Relaxed point defects in Mo2P2O11 (Pnma)

Each is one defect in a periodic cell, named by the atoms that it adds and removes. Nearby atoms may have rearranged, and its site needn't be the most stable one. Unless it was free, the lattice is the bulk crystal's, which may come from another functional.

O in place of one Mo atom (Mo15O89P16, charge -2), loosely relaxed in r2SCAN:
120
Lattice="0 6.315 -10.6208 0 -6.315 -10.6208 -12.6814 0 0" pbc="T T T"
O -0.673 -0.347 -18.862
O -6.9 -0.382 -18.398
Mo -6.468 1.555 -18.4
O -10.653 1.236 -18.214
P -0.49 -1.463 -17.953
O -11.643 -1.482 -17.384
O -8.245 1.558 -17.123
O -5.486 1.56 -17.053
O -4.16 -1.521 -17.018
O -1.037 1.714 -16.866
O -1.367 -1.564 -16.698
O -9.867 -2.821 -16.255
P -10.763 -1.59 -16.101
O -9.827 -0.371 -16.138
Mo -9.553 1.56 -15.979
P -1.963 1.648 -15.755
Mo -3.14 -1.5 -15.708
O -2.881 0.415 -15.604
O -2.903 2.853 -15.528
O -6.874 -1.591 -15.163
O -11.448 1.564 -15.146
O -11.603 -1.624 -14.88
O -8.746 1.614 -14.524
O -4.271 -1.56 -14.353
O -1.171 1.59 -14.35
O -1.46 -1.54 -13.897
P -12.347 1.579 -13.937
Mo -6.283 -1.573 -13.603
O -5.849 0.355 -13.551
O -6.045 -3.526 -13.463
O -5.814 2.786 -13.547
O -12.175 0.347 -13.066
O -12.162 2.815 -13.076
O -12.248 -3.511 -13.05
Mo -12.673 -1.575 -13.004
Mo -12.66 4.736 -13.013
O -7.734 -1.453 -12.651
P -5.761 -4.745 -12.589
P -5.895 1.57 -12.643
O -7.734 4.549 -12.629
O -10.562 -1.588 -12.302
O -10.545 4.742 -12.328
O -7.353 1.589 -12.051
O -4.403 -4.776 -11.986
O -5.204 -1.569 -11.691
O -5.21 4.683 -11.666
O -2.052 1.567 -11.577
O -4.901 1.551 -11.533
O -6.784 -4.693 -11.385
O -8.972 -3.528 -11.358
O -0.502 -1.537 -11.416
O -0.494 4.689 -11.426
Mo -9.386 4.752 -11.052
O -1.565 -4.774 -11.024
Mo -9.386 -1.622 -11.044
O -9.192 0.337 -11.006
O -9.222 2.786 -11.002
P -8.242 -4.74 -10.781
P -8.326 1.573 -10.812
P -4.323 -1.623 -10.5
P -4.327 4.724 -10.477
O -3.43 -2.825 -10.418
O -3.411 5.909 -10.392
O -3.474 -0.372 -10.3
Mo -3.144 1.547 -10.325
O -3.492 3.463 -10.266
Mo -3.041 -4.767 -10.248
O -7.602 -1.606 -9.887
O -7.617 4.694 -9.86
O -10.316 -1.805 -9.677
O -12.172 1.625 -9.737
O -10.338 4.939 -9.703
O -7.542 1.574 -9.558
O -11.684 -4.629 -9.431
O -8.106 -4.734 -9.302
O -5.209 -1.677 -9.177
O -5.217 4.796 -9.159
O -5.359 -4.771 -9.077
O -2.12 1.523 -8.937
P -6.705 -1.615 -8.691
O -4.958 1.543 -8.688
P -6.712 4.721 -8.672
O -2.727 -4.778 -8.617
O -1.102 -2.531 -8.392
O -11.663 -4.522 -8.195
Mo -0.023 1.646 -8.147
O -0.553 3.487 -8.066
O -0.268 -0.225 -7.913
O -6.884 -2.819 -7.785
O -6.809 -0.373 -7.821
O -6.79 3.483 -7.79
Mo -6.381 1.552 -7.719
P -0.631 -1.632 -7.363
O -11.216 1.793 -7.247
O -8.447 1.541 -6.89
O -11.865 -2.084 -6.777
O -4.272 -1.586 -6.336
O -1.174 1.616 -6.265
O -5.791 1.541 -6.157
O -1.481 -1.444 -6.097
O -10.165 -0.398 -6.003
Mo -9.7 1.517 -5.693
O -9.882 -2.841 -5.633
P -10.899 -1.687 -5.609
Mo -3.205 -1.555 -5.066
P -2.069 1.612 -5.094
O -2.993 0.413 -4.963
O -2.927 2.853 -4.935
O -6.886 -1.604 -4.524
O -11.494 1.577 -4.519
O -11.608 -1.557 -4.313
O -8.822 1.32 -4.284
O -1.209 1.563 -3.757
O -4.287 -1.502 -3.668
O -1.447 -1.572 -3.281
P -12.376 1.576 -3.319
Mo -6.292 -1.609 -2.965
O -6.111 0.346 -2.805
O -12.225 0.349 -2.433
O -8.91 0.331 -0.736

O in place of one Mo atom (Mo15O89P16, charge -6, atomic moments summing to 1.9 μB), loosely relaxed in r2SCAN:
120
Lattice="0 6.315 -10.6208 0 -6.315 -10.6208 -12.6814 0 0" pbc="T T T"
O -1.048 -0.563 -18.998
O -6.885 -0.327 -18.346
Mo -6.405 1.588 -18.328
P -0.612 -1.477 -17.961
O -10.548 1.602 -17.835
O -11.809 -1.111 -17.426
O -5.304 1.577 -17.064
O -4.244 -1.544 -17.006
O -8.024 1.587 -16.967
O -1.259 1.508 -16.843
O -1.452 -1.62 -16.689
P -10.834 -1.513 -16.254
O -9.794 -0.413 -16.204
Mo -9.575 1.578 -16.165
Mo -3.225 -1.579 -15.7
P -2.101 1.545 -15.662
O -3.008 0.336 -15.373
O -3 2.769 -15.424
O -11.593 1.57 -15.312
O -6.964 -1.572 -15.135
O -11.604 -1.676 -14.988
O -9.099 1.538 -14.536
O -4.409 -1.678 -14.297
O -1.215 1.577 -14.305
P -12.356 1.573 -14.038
O -1.407 -1.6 -13.877
Mo -6.246 -1.568 -13.629
O -5.847 0.37 -13.508
O -5.877 2.762 -13.527
O -6.199 -3.54 -13.376
O -12.132 0.346 -13.155
O -12.121 2.803 -13.161
O -12.165 -3.517 -13.068
Mo -12.584 4.719 -13.05
Mo -12.579 -1.573 -13.049
P -5.809 -4.74 -12.553
P -5.971 1.571 -12.609
O -10.472 -1.583 -12.464
O -7.701 -1.389 -12.518
O -7.696 4.552 -12.522
O -10.474 4.745 -12.471
O -7.459 1.557 -12.085
O -4.411 -4.718 -12.014
O -5.164 -1.56 -11.663
O -5.149 4.672 -11.689
O -2.349 1.62 -11.46
O -8.882 -3.535 -11.387
O -0.343 -1.527 -11.439
O -5.05 1.587 -11.438
O -0.34 4.67 -11.439
O -6.727 -4.755 -11.272
Mo -9.28 -1.606 -11.197
Mo -9.286 4.76 -11.203
O -1.507 -4.72 -11.061
O -9.262 2.793 -10.975
O -9.264 0.359 -10.945
P -8.372 1.577 -10.806
P -8.22 -4.739 -10.742
O -3.348 -2.795 -10.454
P -4.306 -1.63 -10.465
P -4.307 4.798 -10.485
O -3.324 5.942 -10.538
Mo -3.023 -4.74 -10.344
O -3.5 -0.379 -10.176
Mo -3.346 1.583 -10.106
O -3.556 3.541 -10.098
O -10.224 -1.843 -9.822
O -7.569 -1.603 -9.842
O -12.334 1.56 -9.768
O -7.582 4.755 -9.838
O -10.23 4.98 -9.825
O -7.55 1.593 -9.578
O -11.242 -4.753 -9.38
O -8.104 -4.734 -9.265
O -5.184 -1.829 -9.159
O -5.197 5.113 -9.212
O -5.362 -4.713 -9.062
O -2.199 1.59 -8.801
O -2.752 -4.77 -8.704
P -6.674 -1.63 -8.66
O -4.975 1.536 -8.74
P -6.659 4.819 -8.678
O -0.918 -2.729 -8.314
O -11.683 -4.817 -8.216
Mo -0.094 1.543 -8.15
O -0.504 -0.312 -7.992
O -0.376 3.409 -7.914
O -6.714 -0.394 -7.804
O -6.609 3.569 -7.845
O -6.876 -2.814 -7.719
Mo -6.452 1.583 -7.664
P -0.57 -1.72 -7.332
O -11.235 1.478 -7.33
O -8.349 1.612 -6.974
O -11.722 -1.908 -6.818
O -4.179 -1.609 -6.408
O -1.178 1.543 -6.226
O -5.784 1.586 -6.134
O -10.098 3.531 -6.054
O -1.397 -1.597 -6.049
O -9.959 -0.37 -5.918
Mo -9.693 1.599 -5.766
P -10.784 -1.612 -5.589
O -9.791 -2.755 -5.526
Mo -3.191 -1.621 -5.077
P -2.076 1.563 -5.053
O -2.949 0.345 -4.861
O -2.982 2.765 -4.916
O -11.499 1.57 -4.566
O -6.964 -1.581 -4.522
O -11.608 -1.471 -4.355
O -8.83 1.669 -4.34
O -4.403 -1.537 -3.702
O -1.188 1.61 -3.729
O -1.417 -1.599 -3.253
P -12.34 1.58 -3.34
Mo -6.24 -1.607 -3.02
O -6.153 0.365 -2.758
O -12.202 0.354 -2.451
O -8.897 0.376 -0.758

O in place of one Mo atom (Mo15O89P16, charge +1, atomic moments summing to 0.8 μB), loosely relaxed in r2SCAN:
120
Lattice="0 6.315 -10.6208 0 -6.315 -10.6208 -12.6814 0 0" pbc="T T T"
O -0.507 -0.355 -18.895
O -6.8 -0.37 -18.413
Mo -6.3 1.529 -18.388
O -11.265 1.603 -18.248
P -0.317 -1.512 -17.941
O -11.534 -1.274 -17.357
O -8.613 1.433 -17.165
O -4.154 -1.544 -17.024
O -1.096 1.622 -17.03
O -1.301 -1.566 -16.817
O -5.805 1.537 -16.795
O -9.248 -0.743 -16.539
O -9.472 0.869 -16.51
P -10.558 -1.548 -16.162
P -1.939 1.6 -15.824
Mo -3.125 -1.55 -15.725
O -2.838 0.391 -15.658
O -2.774 2.838 -15.54
O -6.847 -1.621 -15.144
O -11.198 -1.224 -14.875
O -11.309 1.845 -14.928
O -10.165 2.728 -14.561
O -1.005 1.495 -14.528
O -4.187 -1.566 -14.363
O -1.236 -1.477 -14.095
P -12.384 1.705 -13.741
Mo -6.305 -1.586 -13.57
O -5.857 -3.519 -13.497
O -5.867 0.344 -13.541
O -5.876 2.796 -13.526
O -12.085 -3.402 -13.268
Mo -12.554 -1.513 -13.048
O -12.146 0.458 -12.943
O -12.406 2.932 -12.895
Mo -0.076 4.918 -12.835
P -5.975 -4.741 -12.612
O -7.743 -1.593 -12.624
P -5.931 1.563 -12.634
O -7.8 4.683 -12.611
O -10.585 -1.563 -12.177
O -10.672 4.739 -12.155
O -7.416 1.558 -12.089
O -7.424 -4.667 -12.004
O -2.091 -4.792 -11.746
O -5.187 -1.528 -11.703
O -2.166 1.476 -11.679
O -5.211 4.683 -11.71
O -4.991 -4.77 -11.482
O -0.58 -1.607 -11.547
O -4.966 1.556 -11.496
O -0.64 4.934 -11.269
O -9.208 -5.989 -10.979
O -9.211 2.778 -10.972
O -9.262 -3.534 -10.896
O -9.185 0.335 -10.936
Mo -9.497 4.706 -10.877
Mo -9.492 -1.587 -10.834
P -8.306 1.565 -10.791
P -8.366 -4.75 -10.75
Mo -3.164 -4.768 -10.481
P -4.345 -1.614 -10.492
P -4.347 4.695 -10.512
O -3.427 -2.82 -10.441
O -3.475 5.93 -10.371
Mo -3.159 1.544 -10.347
O -3.445 3.48 -10.343
O -3.511 -0.374 -10.199
O -12.294 -4.696 -10.035
O -7.688 -1.623 -9.786
O -12.078 1.553 -9.785
O -7.675 4.702 -9.806
O -7.471 1.577 -9.572
O -7.578 -4.777 -9.489
O -10.499 -1.559 -9.517
O -10.454 4.712 -9.52
O -5.254 -1.789 -9.208
O -5.236 4.693 -9.203
O -2.173 -4.747 -9.077
O -2.02 1.572 -9.042
O -4.875 -4.751 -8.675
O -4.889 1.584 -8.67
P -6.712 4.693 -8.663
P -6.714 -1.655 -8.646
Mo -0.066 -4.728 -8.424
O -0.526 -2.792 -8.239
Mo -12.617 1.564 -8.205
O -0.296 -0.369 -8.088
O -0.243 3.508 -8.113
O -6.874 -2.884 -7.751
O -6.734 -0.4 -7.796
O -6.802 3.473 -7.761
Mo -6.322 1.547 -7.719
P -0.358 -1.646 -7.276
O -11.16 1.495 -7.286
O -8.399 1.489 -6.893
O -11.577 -1.881 -6.643
O -4.138 -1.623 -6.406
O -1.101 1.588 -6.383
O -5.756 1.543 -6.153
O -1.322 -1.578 -6.134
O -9.827 -0.484 -5.658
O -10.003 3.371 -5.713
Mo -9.545 1.486 -5.606
P -10.819 -1.567 -5.314
P -1.968 1.593 -5.186
O -9.862 -2.879 -5.113
Mo -3.157 -1.56 -5.072
O -2.865 0.374 -5.035
O -2.834 2.828 -5.028
O -6.928 -1.596 -4.508
O -11.355 1.414 -4.523
O -8.581 1.544 -4.255
O -11.705 -1.429 -4.16
O -1.085 1.586 -3.87
O -4.283 -1.555 -3.764
P -12.28 1.595 -3.367
O -1.498 -1.413 -3.177
Mo -6.36 -1.605 -2.941
O -5.954 0.331 -2.858
O -12.211 0.476 -2.335

O in place of one Mo atom (Mo15O89P16, charge +3, atomic moments summing to 0.8 μB), loosely relaxed in r2SCAN:
120
Lattice="0 6.315 -10.6208 0 -6.315 -10.6208 -12.6814 0 0" pbc="T T T"
O -0.903 -0.643 -19.012
O -6.78 -0.356 -18.362
O -10.376 1.56 -18.314
Mo -6.581 1.566 -18.219
P -0.372 -1.746 -18.07
O -11.656 -1.267 -17.512
O -4.17 -1.462 -17.094
O -8.101 1.562 -17.056
O -5.374 1.588 -17.087
O -1.346 -1.726 -16.931
O -0.827 2.219 -16.936
P -10.754 -1.584 -16.228
O -9.779 -0.377 -16.246
O -2.616 0.498 -16.108
Mo -9.485 1.497 -15.892
Mo -3.138 -1.455 -15.802
P -1.96 1.811 -15.828
O -2.905 2.936 -15.598
O -6.915 -1.493 -15.21
O -11.347 1.543 -15.139
O -11.56 -1.612 -14.994
O -1.058 1.593 -14.585
O -4.217 -1.311 -14.474
O -8.693 1.439 -14.45
O -1.39 -1.526 -14.062
P -12.285 1.585 -13.941
O -5.919 -3.471 -13.651
Mo -6.371 -1.515 -13.635
O -5.981 0.393 -13.499
O -5.872 2.813 -13.526
O -12.172 -3.497 -13.086
Mo -12.664 -1.591 -13.062
O -12.205 0.343 -13.102
O -12.191 2.804 -13.071
Mo -12.674 4.75 -12.91
P -5.809 -4.678 -12.754
O -7.804 -1.535 -12.698
P -5.993 1.613 -12.595
O -7.853 4.548 -12.623
O -10.602 -1.565 -12.263
O -4.388 -4.767 -12.156
O -10.577 4.797 -12.198
O -7.434 1.711 -11.993
O -5.227 -1.589 -11.786
O -2.139 1.569 -11.698
O -5.314 4.708 -11.673
O -6.747 -4.471 -11.519
O -0.608 -1.587 -11.52
O -4.975 1.565 -11.501
O -0.436 4.704 -11.304
O -9.018 -3.508 -11.175
Mo -9.464 -1.583 -10.961
O -9.214 0.364 -10.961
Mo -9.394 4.808 -10.945
O -1.707 -4.763 -10.813
P -8.149 -4.689 -10.788
O -9.281 2.838 -10.834
P -8.373 1.615 -10.722
P -4.373 -1.589 -10.579
Mo -3.326 -4.767 -10.523
O -3.487 -2.841 -10.512
P -4.392 4.701 -10.521
O -3.493 5.946 -10.502
O -3.48 -0.38 -10.392
Mo -3.185 1.559 -10.412
O -3.481 3.495 -10.366
O -7.658 -1.597 -9.831
O -12.205 1.112 -9.755
O -7.606 4.726 -9.795
O -10.442 -1.732 -9.629
O -10.315 5.133 -9.598
O -11.589 -4.683 -9.483
O -7.541 1.569 -9.502
O -7.767 -4.757 -9.344
O -5.224 -1.662 -9.253
O -5.186 4.771 -9.16
O -5.151 -4.767 -9.034
O -2.103 1.509 -9.043
O -3.777 -4.758 -8.659
P -6.699 -1.593 -8.69
O -4.915 1.565 -8.683
P -6.677 4.714 -8.632
O -11.551 -4.73 -8.238
Mo -0.121 1.264 -8.216
O -0.18 3.27 -8.176
O -0.68 -0.729 -8.052
O -6.785 -2.831 -7.788
O -6.748 -0.383 -7.788
Mo -6.339 1.555 -7.717
O -6.756 3.496 -7.739
O -1.177 -3.122 -7.38
O -11.386 1.192 -7.247
P -0.557 -1.68 -6.895
O -8.45 1.5 -6.902
O -11.723 -1.95 -6.625
O -1.313 1.518 -6.379
O -4.135 -1.421 -6.288
O -5.762 1.537 -6.152
O -10.009 3.454 -5.938
O -9.899 -0.469 -5.724
Mo -9.632 1.511 -5.656
O -1.277 -1.298 -5.647
O -9.778 -2.911 -5.484
P -10.714 -1.692 -5.385
P -2.077 1.679 -5.122
O -2.929 2.937 -5.014
Mo -3.232 -1.387 -4.901
O -3.015 0.518 -4.781
O -6.986 -1.628 -4.518
O -11.424 1.513 -4.523
O -8.704 1.604 -4.285
O -11.525 -1.618 -4.158
O -1.147 1.74 -3.857
O -4.37 -1.488 -3.613
P -12.34 1.592 -3.349
O -1.51 -1.604 -3.099
Mo -6.427 -1.622 -2.95
O -6.175 0.366 -2.842
O -12.33 0.366 -2.448
O -8.782 0.36 -0.706

O in place of one Mo atom (Mo15O89P16, charge -1, atomic moments summing to 0.9 μB), loosely relaxed in r2SCAN:
120
Lattice="0 6.315 -10.6208 0 -6.315 -10.6208 -12.6814 0 0" pbc="T T T"
O -0.705 -0.33 -18.791
O -6.9 -0.379 -18.391
Mo -6.45 1.553 -18.41
O -10.617 1.172 -18.212
P -0.454 -1.491 -17.897
O -11.62 -1.438 -17.376
O -8.216 1.555 -17.114
O -5.453 1.556 -17.074
O -4.16 -1.557 -17.016
O -1.046 1.686 -16.974
O -1.329 -1.599 -16.669
O -9.87 -2.823 -16.284
P -10.732 -1.581 -16.084
O -9.788 -0.375 -16.117
Mo -9.508 1.56 -15.962
P -1.952 1.629 -15.814
Mo -3.157 -1.529 -15.695
O -2.852 0.396 -15.678
O -2.86 2.848 -15.611
O -11.416 1.567 -15.151
O -6.886 -1.574 -15.144
O -11.585 -1.625 -14.876
O -8.698 1.621 -14.513
O -4.271 -1.548 -14.353
O -1.143 1.575 -14.434
P -12.334 1.575 -13.956
O -1.461 -1.542 -13.908
Mo -6.32 -1.569 -13.575
O -6.048 -3.519 -13.463
O -5.867 0.356 -13.522
O -5.822 2.791 -13.518
O -12.257 -3.513 -13.062
O -12.187 0.346 -13.079
O -12.189 2.809 -13.087
Mo -12.677 -1.579 -13.006
Mo -12.666 4.734 -13.016
P -5.789 -4.738 -12.581
O -7.77 -1.462 -12.636
P -5.929 1.573 -12.618
O -7.769 4.545 -12.62
O -10.586 -1.582 -12.281
O -10.571 4.729 -12.299
O -7.397 1.601 -12.052
O -4.436 -4.769 -11.963
O -5.213 -1.567 -11.694
O -5.221 4.707 -11.672
O -2.12 1.569 -11.627
O -4.956 1.552 -11.487
O -6.83 -4.668 -11.397
O -0.527 -1.547 -11.424
O -0.528 4.696 -11.438
O -9.03 -3.53 -11.312
O -1.591 -4.768 -11.05
Mo -9.422 -1.618 -11.01
O -9.213 0.338 -10.978
O -9.246 2.787 -10.956
Mo -9.419 4.751 -11.015
P -8.274 -4.739 -10.763
P -8.345 1.574 -10.792
P -4.336 -1.615 -10.499
P -4.343 4.733 -10.478
O -3.429 -2.808 -10.418
O -3.418 5.912 -10.383
Mo -3.061 -4.759 -10.262
O -3.49 -0.361 -10.291
Mo -3.17 1.556 -10.339
O -3.51 3.468 -10.278
O -7.633 -1.616 -9.87
O -12.155 1.637 -9.769
O -7.642 4.702 -9.849
O -10.375 -1.776 -9.654
O -10.386 4.935 -9.677
O -7.532 1.568 -9.558
O -11.601 -4.631 -9.439
O -8.111 -4.739 -9.286
O -5.227 -1.677 -9.184
O -5.235 4.795 -9.165
O -5.357 -4.772 -9.1
O -2.093 1.551 -8.98
P -6.72 -1.617 -8.684
O -4.944 1.549 -8.67
P -6.728 4.722 -8.667
O -2.731 -4.757 -8.63
O -1.036 -2.612 -8.321
O -11.495 -4.427 -8.219
Mo -0.029 1.639 -8.192
O -0.506 3.525 -8.091
O -0.306 -0.272 -8.02
O -6.878 -2.824 -7.778
O -6.821 -0.372 -7.818
O -6.806 3.481 -7.789
Mo -6.379 1.552 -7.719
P -0.574 -1.614 -7.325
O -11.245 1.731 -7.271
O -8.45 1.545 -6.893
O -11.811 -2.029 -6.772
O -4.271 -1.578 -6.339
O -1.178 1.604 -6.31
O -5.804 1.541 -6.152
O -1.443 -1.432 -6.1
O -10.105 -0.395 -5.957
Mo -9.672 1.521 -5.669
O -9.843 -2.841 -5.629
P -10.843 -1.679 -5.577
Mo -3.214 -1.549 -5.063
P -2.053 1.601 -5.121
O -2.981 0.403 -4.985
O -2.913 2.841 -4.949
O -6.893 -1.609 -4.506
O -11.468 1.572 -4.519
O -11.58 -1.571 -4.299
O -8.768 1.367 -4.278
O -1.19 1.549 -3.793
O -4.279 -1.53 -3.678
O -1.443 -1.572 -3.306
P -12.365 1.571 -3.326
Mo -6.326 -1.609 -2.937
O -6.121 0.346 -2.794
O -12.226 0.345 -2.439
O -8.941 0.327 -0.71

O in place of one Mo atom (Mo15O89P16, charge -3, atomic moments summing to 0.8 μB), loosely relaxed in r2SCAN:
120
Lattice="0 6.315 -10.6208 0 -6.315 -10.6208 -12.6814 0 0" pbc="T T T"
O -0.478 -0.37 -18.799
O -6.53 -0.412 -18.486
Mo -6.396 1.576 -18.317
O -11.206 1.57 -18.233
O -8.195 1.57 -17.859
P -0.257 -1.502 -17.819
O -4.076 -1.652 -17.167
O -11.52 -1.261 -17.217
O -1.119 1.578 -17.01
O -5.723 1.578 -16.783
O -1.292 -1.556 -16.719
O -10.025 -2.922 -16.269
O -8.675 1.594 -16.234
P -10.66 -1.556 -15.859
Mo -3.143 -1.58 -15.789
O -2.939 0.357 -15.754
P -2.021 1.577 -15.845
O -2.942 2.796 -15.755
O -9.621 -0.575 -15.633
O -7.794 1.596 -15.414
O -11.525 1.577 -15.25
O -6.942 -1.569 -15.138
O -11.719 -1.797 -14.816
O -4.316 -1.581 -14.514
O -1.268 1.58 -14.475
P -12.375 1.58 -14.078
O -1.581 -1.55 -13.909
O -5.912 -3.512 -13.563
Mo -6.313 -1.584 -13.598
O -5.843 0.351 -13.525
O -5.844 2.804 -13.525
O -12.316 0.353 -13.139
O -12.315 2.811 -13.145
Mo -0.086 -1.544 -13.036
Mo -0.092 4.706 -13.035
O -12.384 -3.505 -12.904
P -6.022 -4.737 -12.664
O -7.697 -1.578 -12.567
P -5.892 1.578 -12.632
O -7.687 4.735 -12.555
O -10.612 -1.566 -12.258
O -10.612 4.726 -12.264
O -7.526 -4.738 -12.183
O -7.345 1.577 -12.035
O -5.032 -1.592 -11.83
O -5.009 4.746 -11.839
O -2.458 -4.756 -11.566
O -1.982 1.58 -11.621
O -5.112 -4.737 -11.498
O -4.876 1.579 -11.533
O -0.561 -1.482 -11.424
O -0.56 4.64 -11.42
O -9.262 -5.962 -10.981
O -9.258 -3.51 -10.979
O -9.199 0.357 -11.022
O -9.2 2.801 -11.026
Mo -9.55 -1.575 -10.909
Mo -9.555 4.732 -10.911
P -8.365 -4.738 -10.84
P -8.326 1.58 -10.793
P -4.34 -1.518 -10.524
P -4.342 4.666 -10.52
O -3.372 -0.345 -10.39
Mo -3.074 1.576 -10.373
O -3.369 3.497 -10.376
Mo -3.384 -4.741 -10.159
O -3.595 -2.763 -10.122
O -3.617 5.913 -10.093
O -12.354 -4.741 -9.978
O -7.47 -4.74 -9.676
O -7.806 -1.577 -9.708
O -12.122 1.575 -9.737
O -7.825 4.736 -9.693
O -10.605 -1.536 -9.627
O -10.617 4.689 -9.635
O -7.558 1.582 -9.534
O -5.37 -1.19 -9.387
O -5.392 4.318 -9.408
O -2.06 1.567 -8.97
O -2.207 -4.739 -8.914
O -4.958 -4.725 -8.829
P -6.732 -1.506 -8.666
P -6.738 4.657 -8.667
O -4.996 1.576 -8.631
Mo -0.03 -4.741 -8.337
O -0.472 -2.794 -8.182
Mo -12.617 1.577 -8.137
O -0.235 -0.366 -7.988
O -0.277 3.515 -8.005
O -6.553 -2.749 -7.854
O -6.86 -0.332 -7.707
O -6.864 3.488 -7.701
Mo -6.395 1.578 -7.612
O -11.147 1.598 -7.273
P -0.246 -1.671 -7.192
O -8.389 1.574 -6.807
O -11.52 -1.944 -6.577
O -4.075 -1.508 -6.549
O -1.08 1.574 -6.316
O -1.292 -1.608 -6.103
O -5.74 1.577 -6.076
O -10.051 -0.24 -5.679
Mo -9.564 1.573 -5.508
P -10.669 -1.6 -5.227
Mo -3.144 -1.583 -5.171
P -1.97 1.576 -5.134
O -9.625 -2.566 -4.961
O -2.864 0.353 -5.029
O -2.867 2.798 -5.033
O -6.948 -1.589 -4.51
O -11.363 1.576 -4.262
O -11.736 -1.341 -4.195
O -8.584 1.555 -4.154
O -4.32 -1.58 -3.9
O -1.153 1.582 -3.806
O -1.589 -1.61 -3.283
P -12.373 1.579 -3.174
Mo -6.31 -1.575 -2.974
O -5.909 0.353 -2.942
O -12.39 0.351 -2.278

O in place of one Mo atom (Mo15O89P16, charge -5, atomic moments summing to 2.7 μB), loosely relaxed in r2SCAN:
120
Lattice="0 6.315 -10.6208 0 -6.315 -10.6208 -12.6814 0 0" pbc="T T T"
O -1.066 -0.564 -18.982
O -11.705 1.475 -18.746
O -6.881 -0.326 -18.368
Mo -6.399 1.582 -18.341
P -0.612 -1.483 -17.957
O -10.526 1.612 -17.841
O -11.828 -1.1 -17.394
O -5.282 1.577 -17.094
O -4.245 -1.544 -16.96
O -8.006 1.584 -16.964
O -1.221 1.499 -16.862
O -1.473 -1.633 -16.686
P -10.832 -1.508 -16.239
O -9.791 -0.409 -16.203
Mo -9.552 1.582 -16.155
Mo -3.208 -1.577 -15.662
P -2.064 1.556 -15.685
O -2.99 2.75 -15.45
O -2.961 0.31 -15.434
O -11.572 1.569 -15.299
O -6.91 -1.579 -15.138
O -11.584 -1.667 -14.958
O -9.07 1.518 -14.527
O -4.311 -1.681 -14.284
O -1.206 1.566 -14.321
P -12.345 1.571 -14.032
O -1.432 -1.594 -13.903
Mo -6.313 -1.56 -13.578
O -5.89 2.737 -13.559
O -5.831 0.332 -13.53
O -6.128 -3.499 -13.408
O -12.138 0.338 -13.15
O -12.128 2.799 -13.153
O -12.187 -3.51 -13.062
Mo -12.613 -1.573 -13.057
Mo -12.593 4.719 -13.049
P -5.792 -4.734 -12.576
O -7.746 -1.399 -12.603
P -5.958 1.561 -12.629
O -7.688 4.565 -12.544
O -10.47 4.746 -12.466
O -10.517 -1.593 -12.342
O -7.444 1.488 -12.1
O -4.405 -4.717 -12.028
O -5.213 -1.551 -11.672
O -5.151 4.683 -11.7
O -0.404 -1.521 -11.456
O -5.026 1.573 -11.476
O -2.315 1.599 -11.448
O -0.35 4.668 -11.438
O -6.746 -4.698 -11.32
O -8.906 -3.491 -11.346
Mo -9.276 4.76 -11.211
O -1.512 -4.702 -11.055
Mo -9.387 -1.621 -11.034
O -9.244 2.774 -11.024
O -9.253 0.329 -10.941
P -8.226 -4.729 -10.752
P -8.361 1.564 -10.82
O -3.384 -2.791 -10.477
P -4.333 -1.623 -10.48
P -4.301 4.8 -10.498
O -3.329 5.954 -10.537
Mo -3.025 -4.734 -10.337
O -3.529 -0.376 -10.195
Mo -3.331 1.587 -10.107
O -3.541 3.54 -10.135
O -7.569 4.758 -9.864
O -7.626 -1.603 -9.837
O -12.317 1.556 -9.767
O -10.21 4.961 -9.829
O -10.373 -1.827 -9.705
O -7.55 1.583 -9.59
O -11.351 -4.779 -9.321
O -8.102 -4.729 -9.279
O -5.227 -1.825 -9.187
O -5.186 5.092 -9.216
O -5.369 -4.713 -9.086
O -4.981 1.543 -8.759
O -2.196 1.587 -8.796
O -2.748 -4.743 -8.697
P -6.701 -1.628 -8.659
P -6.654 4.814 -8.694
O -0.894 -2.731 -8.304
Mo -0.076 1.539 -8.149
O -0.494 -0.311 -7.988
O -0.363 3.409 -7.904
O -6.623 3.57 -7.853
O -6.738 -0.391 -7.814
O -6.896 -2.818 -7.733
Mo -6.448 1.59 -7.667
P -0.553 -1.719 -7.323
O -11.22 1.47 -7.327
O -8.342 1.615 -6.967
O -11.707 -1.897 -6.8
O -4.178 -1.612 -6.398
O -1.162 1.548 -6.228
O -5.766 1.587 -6.145
O -1.384 -1.595 -6.043
O -10.107 3.533 -6.048
O -9.94 -0.367 -5.889
Mo -9.682 1.606 -5.756
P -10.769 -1.609 -5.569
O -9.779 -2.757 -5.511
Mo -3.179 -1.62 -5.077
P -2.063 1.558 -5.062
O -2.956 0.357 -4.877
O -2.958 2.783 -4.946
O -6.93 -1.578 -4.539
O -11.487 1.574 -4.549
O -11.596 -1.475 -4.336
O -8.813 1.699 -4.334
O -4.382 -1.545 -3.698
O -1.19 1.61 -3.734
O -1.425 -1.602 -3.255
P -12.342 1.58 -3.333
Mo -6.228 -1.606 -3.029
O -6.154 0.392 -2.795
O -12.213 0.356 -2.442
O -8.908 0.399 -0.778
